Relaxed structures: I4/mmm Li2CN2(213) on P42/mnm TiO2(100)

2 cells of Li2CN2(213) on 6 of TiO2(100), with [3-3-1] along [010]; the film is strained by +3.6% and −3.3% in the plane and +0.5% along its normal. The learned potential PET-MAD placed the film on the substrate, for up to three pairs of terminations. DFT then relaxed up to 6 Å on each side of the interface, with the rest of the substrate held and the rest of the film rigid, and the same atoms of each slab alone.

The interface (26 C, 52 Li, 52 N, 96 O and 48 Ti atoms), relaxed in r2SCAN+rVV10:
274
Lattice="0 9.175 0 -8.8722 -4.5875 0 0 0 50.4" pbc="T T F"
O -5.917 -2.873 6.694
O -5.917 1.715 6.694
O -2.959 1.715 6.694
O -0.002 1.715 6.694
O -2.959 6.302 6.694
O -0.002 6.302 6.694
Ti -7.397 -2.376 7.669
Ti -7.397 2.211 7.669
Ti -4.44 2.211 7.669
Ti -1.482 2.211 7.669
Ti -4.44 6.799 7.669
Ti -1.482 6.798 7.669
O -8.87 -1.175 8.451
O -5.912 -1.175 8.451
O -2.955 -1.175 8.451
O -8.87 3.413 8.451
O -5.912 3.413 8.451
O -2.955 3.413 8.451
O -7.392 -3.583 9.037
O -7.392 1.005 9.037
O -4.435 1.005 9.037
O -1.478 1.005 9.037
O -4.435 5.592 9.037
O -1.478 5.592 9.037
Ti -5.925 -0.033 9.911
Ti -2.967 -0.033 9.911
Ti -5.925 4.555 9.911
Ti -2.967 4.555 9.911
Ti -0.01 4.555 9.911
Ti -0.01 9.142 9.911
O -7.394 -0.848 10.805
O -4.437 -0.848 10.805
O -7.394 3.74 10.805
O -4.437 3.74 10.805
O -1.479 3.74 10.805
O -1.479 8.327 10.805
O -5.914 1.45 11.319
O -2.957 1.45 11.319
O 0.001 1.45 11.319
O -5.914 6.037 11.319
O -2.957 6.037 11.319
O 0.001 6.037 11.319
Ti -7.394 -2.294 12.224
Ti -4.436 -2.294 12.224
Ti -7.394 2.294 12.224
Ti -4.436 2.294 12.224
Ti -1.479 2.294 12.224
Ti -1.479 6.881 12.224
O -5.915 -1.396 13.122
O -2.957 -1.396 13.122
O -5.915 3.192 13.122
O -2.957 3.192 13.122
O 0 3.192 13.122
O 0 7.779 13.122
O -7.394 -3.689 13.62
O -7.394 0.898 13.62
O -4.436 0.898 13.62
O -1.479 0.898 13.62
O -4.436 5.485 13.62
O -1.479 5.485 13.62
Ti -5.915 0 14.518
Ti -2.957 0 14.518
Ti 0 0 14.518
Ti -5.915 4.588 14.518
Ti -2.957 4.588 14.518
Ti 0 4.588 14.518
O -7.394 -0.898 15.416
O -4.436 -0.898 15.416
O -7.394 3.689 15.416
O -4.436 3.69 15.416
O -1.479 3.689 15.416
O -1.479 8.277 15.416
O -5.915 1.396 15.914
O -2.957 1.396 15.914
O 0 1.396 15.914
O -5.915 5.983 15.914
O -2.957 5.983 15.914
O 0 5.983 15.914
Ti -7.394 -2.294 16.812
Ti -4.436 -2.294 16.812
Ti -7.394 2.294 16.812
Ti -4.436 2.294 16.812
Ti -1.479 2.294 16.812
Ti -1.479 6.881 16.812
O -5.915 -1.396 17.71
O -2.957 -1.396 17.71
O -5.915 3.192 17.71
O -2.957 3.192 17.71
O 0 3.192 17.71
O 0 7.779 17.71
O -7.394 -3.689 18.207
O -7.394 0.898 18.207
O -4.436 0.898 18.207
O -1.479 0.898 18.207
O -4.436 5.485 18.207
O -1.479 5.485 18.207
Ti -5.915 0 19.105
Ti -2.957 0 19.105
Ti 0 0 19.105
Ti -5.915 4.588 19.105
Ti -2.957 4.588 19.105
Ti 0 4.588 19.105
O -7.395 -0.853 19.996
O -4.438 -0.876 19.987
O -7.397 3.72 20.012
O -4.435 3.709 20.012
O -1.492 3.727 19.995
O -1.468 8.293 19.999
O -8.863 -3.121 20.504
O -8.871 1.411 20.541
O -5.909 1.415 20.531
O -2.962 1.418 20.523
O -5.933 6.007 20.527
O -2.971 5.988 20.511
Ti -4.527 -2.316 21.382
Ti -4.406 2.259 21.35
Ti -1.393 2.314 21.41
Ti -1.52 6.784 21.392
Ti -7.432 -2.173 21.508
Ti -7.393 2.219 21.459
O -2.915 -1.295 22.174
O -5.91 -1.295 22.258
O -5.923 3.278 22.279
O -2.987 3.254 22.32
O -0.035 3.323 22.278
O -0.013 7.804 22.389
O -1.41 1.039 22.797
O -7.461 -3.517 22.854
O -7.338 1.033 22.862
O -4.415 1.088 22.885
O -1.581 5.604 22.882
O -4.439 5.664 22.859
Ti -2.97 -0.021 23.439
Ti -5.93 4.581 23.53
Ti -3.002 4.435 23.697
Ti -0.003 9.073 23.684
Ti -5.892 -0.029 23.826
Ti -0.067 4.702 23.908
O -4.325 -0.911 24.379
O -7.41 -0.792 24.564
O -1.582 -0.396 24.743
O -1.573 3.85 24.697
O -4.57 4.029 24.699
O -7.345 4.109 24.72
N -8.852 1.466 25.258
N -5.655 1.121 25.599
Li -3.145 -1.516 25.717
Li -6.012 3.121 25.953
Li -7.37 0.307 26.109
C -0.213 6.837 26.184
C -4.686 0.713 26.263
Li -1.597 0.159 26.757
N -3.739 0.263 26.869
N -3.562 6.267 26.963
Li -1.072 3.367 27.118
N -0.413 7.565 27.127
Li -5.393 5.579 27.192
N -8.093 -0.611 27.616
C -2.796 5.556 27.596
C -7.179 -1.358 27.912
Li -4.351 -1.37 28.02
N -5.983 3.84 28.076
N -6.241 -2.101 28.217
N -2.02 4.85 28.235
Li -0.165 5.57 28.17
N -1.47 1.661 28.276
Li -7.968 3.353 28.589
Li -3.392 1.035 28.669
C -5.187 3.235 28.802
C -0.666 1.032 28.963
Li -2.409 3.271 29.341
Li -6.801 5.516 29.358
N -4.399 2.637 29.534
N -8.746 -4.214 29.633
N -3.964 -0.539 29.865
N -8.426 1.761 29.895
Li -5.885 -1.289 30.103
Li -1.521 5.603 30.118
C -3.161 -1.251 30.463
C -7.609 1.042 30.463
Li -4.891 1.044 30.758
Li -0.429 7.922 30.783
N -6.79 0.325 31.033
N -2.356 7.211 31.057
N -6.432 -2.906 31.243
N -1.996 3.975 31.243
Li -8.339 -3.553 31.494
Li -3.903 3.329 31.494
C -1.151 3.323 31.856
C -5.587 5.617 31.856
Li -7.269 -1.265 32.215
Li -2.833 5.617 32.215
N -0.304 2.674 32.468
N -4.74 4.968 32.468
N -4.404 1.696 32.67
N -8.84 3.99 32.67
Li -6.311 1.049 32.92
Li -1.875 7.931 32.92
C -3.559 1.044 33.283
C -7.995 3.338 33.283
Li -0.805 1.044 33.642
Li -5.241 3.337 33.642
N -2.712 0.395 33.895
N -7.148 2.689 33.895
N -6.811 -0.583 34.097
N -2.375 6.298 34.097
Li -8.719 -1.23 34.347
Li -4.283 5.651 34.347
C -5.967 -1.235 34.71
C -1.531 5.646 34.71
Li -3.213 -1.236 35.069
Li -7.649 1.058 35.069
N -5.12 -1.884 35.322
N -0.683 4.997 35.322
N -0.347 1.725 35.524
N -4.783 4.018 35.524
Li -2.255 1.078 35.774
Li -6.691 3.372 35.774
C -8.375 -3.515 36.136
C -3.939 3.366 36.136
Li -1.185 3.366 36.496
Li -5.621 5.66 36.496
N -3.091 2.717 36.749
N -7.527 5.011 36.749
N -2.755 -0.555 36.95
N -7.191 1.739 36.95
Li -4.663 -1.201 37.201
Li -0.227 5.68 37.201
C -6.347 1.087 37.563
C -1.911 7.968 37.563
Li -3.592 1.087 37.922
Li -8.029 3.381 37.922
N -5.499 0.438 38.175
N -1.063 7.319 38.175
N -0.727 4.047 38.377
N -5.163 6.341 38.377
Li -7.072 -3.503 38.632
Li -2.636 3.378 38.632
C -8.778 -1.234 38.966
C -4.341 5.647 38.966
Li -6.038 -1.212 39.338
Li -1.602 5.669 39.338
N -7.961 -1.93 39.556
N -3.525 4.952 39.556
N -3.113 1.767 39.826
N -7.549 4.061 39.826
Li -5.044 1.093 40.058
Li -0.608 7.974 40.058
C -2.323 1.075 40.454
C -6.759 3.369 40.454
Li -8.446 -3.5 40.799
Li -4.01 3.381 40.799
N -1.53 0.38 41.087
N -5.967 2.674 41.087
N -5.614 -0.486 41.205
N -1.178 6.395 41.205
Li -7.548 -1.206 41.443
Li -3.112 5.675 41.443
C -4.786 -1.182 41.795
C -0.349 5.7 41.795
Li -6.61 1.032 41.997
Li -2.173 7.913 41.997
N -3.962 -1.873 42.367
N -8.398 0.421 42.367
N -8.093 -2.699 42.635
N -3.657 4.183 42.635
Li -1.109 1.4 42.814
Li -5.545 3.693 42.814
C -7.198 -3.361 43.191
C -2.762 3.52 43.191
Li -0.068 3.51 43.552
Li -4.504 5.804 43.552
N -1.894 2.873 43.725
N -6.33 5.167 43.725

The strained slab of I4/mmm Li2CN2(213) alone (26 C, 52 Li and 52 N atoms), relaxed in r2SCAN+rVV10:
130
Lattice="0 9.175 0 -8.8722 -4.5875 0 0 0 32" pbc="T T F"
N -5.609 1.554 6.995
N -1.174 8.433 6.994
Li -2.988 -1.393 7.174
Li -7.423 0.902 7.174
C -4.744 0.892 7.522
C -0.308 7.774 7.522
Li -1.973 0.73 7.876
Li -6.409 3.025 7.877
N -3.854 0.215 8.068
N -8.289 2.51 8.068
N -7.97 -0.587 8.37
N -3.534 6.293 8.37
Li -0.892 3.364 8.7
Li -5.329 5.658 8.7
C -7.147 -1.298 8.924
C -2.711 5.583 8.924
Li -4.4 -1.276 9.262
Li -8.836 1.019 9.261
N -6.321 -2.012 9.497
N -1.884 4.869 9.497
N -1.54 1.725 9.617
N -5.976 4.019 9.618
Li -3.495 1.01 9.907
Li -7.931 3.304 9.907
C -0.746 1.023 10.247
C -5.182 3.317 10.248
Li -2.466 3.298 10.643
Li -6.902 5.592 10.643
N -8.833 -4.264 10.877
N -4.397 2.617 10.877
N -3.98 -0.554 11.152
N -8.416 1.74 11.152
Li -5.905 -1.282 11.37
Li -1.469 5.599 11.37
C -3.171 -1.267 11.738
C -7.607 1.027 11.738
Li -4.882 1.013 12.07
Li -0.447 7.894 12.07
N -6.797 0.313 12.324
N -2.36 7.194 12.324
N -6.465 -2.904 12.526
N -2.029 3.977 12.526
Li -8.373 -3.551 12.777
Li -3.937 3.33 12.777
C -1.185 3.325 13.139
C -5.621 5.619 13.139
Li -7.303 -1.263 13.498
Li -2.867 5.619 13.498
N -0.337 2.676 13.751
N -4.773 4.97 13.751
N -4.437 1.698 13.953
N -0.001 8.579 13.953
Li -6.345 1.051 14.203
Li -1.909 7.932 14.203
C -3.593 1.046 14.566
C -8.029 3.339 14.566
Li -0.838 1.046 14.925
Li -5.275 3.339 14.925
N -2.745 0.397 15.178
N -7.181 2.691 15.178
N -6.845 -0.581 15.38
N -2.409 6.3 15.38
Li -8.753 -1.228 15.63
Li -4.316 5.653 15.63
C -6.001 -1.234 15.992
C -1.565 5.648 15.992
Li -3.246 -1.234 16.352
Li -7.683 1.06 16.352
N -5.153 -1.882 16.605
N -0.717 4.999 16.605
N -0.381 1.727 16.806
N -4.817 4.02 16.806
Li -2.288 1.08 17.057
Li -6.724 3.374 17.057
C -8.409 -3.513 17.419
C -3.972 3.368 17.419
Li -1.218 3.368 17.779
Li -5.654 5.662 17.779
N -3.125 2.719 18.032
N -7.561 5.013 18.032
N -2.789 -0.553 18.233
N -7.225 1.741 18.233
Li -4.696 -1.199 18.484
Li -0.26 5.682 18.484
C -6.38 1.089 18.846
C -1.944 7.97 18.846
Li -3.626 1.089 19.205
Li -8.062 3.382 19.205
N -5.533 0.44 19.458
N -1.097 7.321 19.458
N -0.76 4.049 19.66
N -5.197 6.343 19.66
Li -7.106 -3.501 19.915
Li -2.669 3.38 19.915
C -8.811 -1.232 20.249
C -4.375 5.649 20.249
Li -6.072 -1.21 20.62
Li -1.636 5.671 20.62
N -7.995 -1.928 20.838
N -3.558 4.953 20.838
N -3.147 1.769 21.109
N -7.583 4.063 21.109
Li -5.077 1.095 21.341
Li -0.641 7.976 21.341
C -2.357 1.077 21.737
C -6.793 3.371 21.737
Li -8.479 -3.498 22.082
Li -4.043 3.383 22.082
N -1.564 0.382 22.37
N -6 2.675 22.37
N -5.648 -0.484 22.488
N -1.212 6.397 22.488
Li -7.582 -1.204 22.726
Li -3.146 5.677 22.726
C -4.819 -1.18 23.078
C -0.383 5.702 23.078
Li -6.643 1.034 23.28
Li -2.207 7.915 23.28
N -3.996 -1.871 23.65
N -8.432 0.423 23.65
N -8.127 -2.697 23.918
N -3.691 4.184 23.918
Li -1.142 1.401 24.097
Li -5.579 3.695 24.097
C -7.232 -3.359 24.473
C -2.796 3.522 24.473
Li -0.102 3.512 24.835
Li -4.538 5.806 24.835
N -1.928 2.875 25.008
N -6.364 5.169 25.008
